Relaxed structures: Zr4CuSe4S4

Films of Zr4CuSe4S4 with (001) faces were cut to different thicknesses. Each has the bulk's composition, and bare surfaces. Indices refer to the conventional cell of the ordered crystal (F-43m). The in-plane lattice was held at the bulk's, and all atoms relaxed.

Zr4CuSe4S4 (F-43m), relaxed in PBEsol:
{"group": "F-43m", "cell": {"a": 10.393}, "sites": [["Cu", "4a", 0, 0, 0], ["S", "16e", 0.1264, 0.1264, 0.1264], ["Se", "16e", 0.1304, 0.1304, 0.6304], ["Zr", "16e", 0.1253, 0.1253, 0.3747]]}

The (001) surface of Zr4CuSe4S4 (F-43m), 5.2 Å film, relaxed in r2SCAN:
13
Lattice="7.4654 0 0 0 7.4654 0 0 0 15.7096" pbc="T T F"
Se 0 1.795 6.33
Se 0 5.671 6.33
S 3.733 1.777 6.544
S 3.733 5.689 6.544
Zr 2.03 0 6.823
Zr 5.435 0 6.823
Cu 3.733 3.733 7.855
Zr 0 2.03 8.887
Zr 0 5.435 8.887
S 1.777 3.733 9.165
S 5.689 3.733 9.165
Se 1.795 0 9.379
Se 5.671 0 9.379

The (001) surface of Zr4CuSe4S4 (F-43m), 5.2 Å film, relaxed in PBEsol:
13
Lattice="7.3488 0 0 0 7.3488 0 0 0 15.7096" pbc="T T F"
Se 0 1.804 6.333
Se 0 5.545 6.333
S 3.674 1.769 6.558
S 3.674 5.579 6.558
Zr 1.985 0 6.826
Zr 5.364 0 6.826
Cu 3.674 3.674 7.855
Zr 0 1.985 8.883
Zr 0 5.364 8.883
S 1.769 3.674 9.151
S 5.579 3.674 9.151
Se 1.804 0 9.377
Se 5.545 0 9.377

The (001) surface of Zr4CuSe4S4 (F-43m), 10.4 Å film, relaxed in r2SCAN:
26
Lattice="7.4654 0 0 0 7.4654 0 0 0 20.9059" pbc="T T F"
S 3.733 1.75 6.412
S 3.733 5.715 6.412
Se 0 1.825 6.464
Se 0 5.64 6.464
Zr 1.964 0 6.786
Zr 5.501 0 6.786
Cu 3.733 3.733 7.625
S 1.856 3.733 9.124
S 5.609 3.733 9.124
Zr 0 1.954 9.182
Zr 0 5.512 9.182
Se 1.891 0 9.312
Se 5.575 0 9.312
Se 3.733 1.842 11.594
Se 3.733 5.623 11.594
Zr 1.779 3.733 11.724
Zr 5.686 3.733 11.724
S 0 1.876 11.782
S 0 5.589 11.782
Cu 0 0 13.281
Zr 3.733 1.768 14.12
Zr 3.733 5.697 14.12
Se 1.907 3.733 14.442
Se 5.558 3.733 14.442
S 1.982 0 14.494
S 5.483 0 14.494

The (001) surface of Zr4CuSe4S4 (F-43m), 10.4 Å film, relaxed in PBEsol:
26
Lattice="7.3488 0 0 0 7.3488 0 0 0 20.9059" pbc="T T F"
S 3.674 1.738 6.451
Se 0 1.832 6.515
Se 0 5.517 6.515
S 3.674 5.611 6.451
Zr 1.922 0 6.848
Zr 5.427 0 6.848
Cu 3.674 3.674 7.653
S 1.855 3.674 9.123
S 5.494 3.674 9.123
Zr 0 1.923 9.215
Zr 0 5.425 9.215
Se 1.893 0 9.363
Se 5.456 0 9.363
Se 3.674 1.781 11.543
Se 3.674 5.568 11.543
Zr 1.751 3.674 11.691
Zr 5.598 3.674 11.691
S 0 1.82 11.783
S 0 5.529 11.783
Cu 0 0 13.253
Zr 3.674 1.752 14.058
Zr 3.674 5.596 14.058
Se 1.842 3.674 14.391
Se 5.506 3.674 14.391
S 1.937 0 14.455
S 5.412 0 14.455

The (001) surface of Zr4CuSe4S4 (F-43m), 15.6 Å film, relaxed in r2SCAN:
39
Lattice="7.4654 0 0 0 7.4654 0 0 0 26.1023" pbc="T T F"
Se 0 1.822 6.425
S 3.733 1.753 6.375
Se 0 5.644 6.425
S 3.733 5.712 6.375
Zr 1.968 0 6.749
Zr 5.498 0 6.749
Cu 3.733 3.733 7.597
Zr 0 1.961 9.149
S 1.851 3.733 9.094
S 5.614 3.733 9.094
Zr 0 5.505 9.149
Se 1.899 0 9.272
Se 5.567 0 9.272
Se 3.733 1.825 11.697
S 0 1.9 11.713
Zr 1.866 3.733 11.742
Zr 5.6 3.733 11.742
S 0 5.565 11.713
Se 3.733 5.64 11.697
Cu 0 0 13.051
S 1.9 0 14.39
S 5.565 0 14.39
Zr 3.733 1.866 14.36
Se 1.825 3.733 14.405
Se 5.64 3.733 14.405
Zr 3.733 5.6 14.36
Se 0 1.899 16.831
Se 0 5.567 16.831
Zr 1.961 0 16.954
Zr 5.505 0 16.954
S 3.733 1.851 17.008
S 3.733 5.614 17.008
Cu 3.733 3.733 18.505
Zr 0 1.968 19.353
Zr 0 5.498 19.353
Se 1.822 0 19.678
Se 5.644 0 19.678
S 1.753 3.733 19.727
S 5.712 3.733 19.727

The (001) surface of Zr4CuSe4S4 (F-43m), 15.6 Å film, relaxed in PBEsol:
39
Lattice="7.3488 0 0 0 7.3488 0 0 0 26.1023" pbc="T T F"
S 3.674 1.742 6.459
Se 0 1.827 6.516
Se 0 5.521 6.516
S 3.674 5.607 6.459
Zr 1.926 0 6.852
Zr 5.423 0 6.852
Cu 3.674 3.674 7.673
S 1.849 3.674 9.139
S 5.499 3.674 9.139
Zr 0 1.931 9.219
Zr 0 5.418 9.219
Se 1.901 0 9.365
Se 5.448 0 9.365
Se 3.674 1.76 11.693
Se 3.674 5.589 11.693
S 0 1.854 11.752
Zr 1.838 3.674 11.76
Zr 5.511 3.674 11.76
S 0 5.495 11.752
Cu 0 0 13.051
Zr 3.674 1.838 14.343
Zr 3.674 5.511 14.343
S 1.854 0 14.35
S 5.495 0 14.35
Se 1.76 3.674 14.41
Se 5.589 3.674 14.41
Se 0 1.901 16.738
Se 0 5.448 16.738
Zr 1.931 0 16.883
Zr 5.418 0 16.883
S 3.674 1.849 16.963
S 3.674 5.499 16.963
Cu 3.674 3.674 18.43
Zr 0 1.926 19.25
Zr 0 5.423 19.25
Se 1.827 0 19.587
Se 5.521 0 19.587
S 1.742 3.674 19.643
S 5.607 3.674 19.643
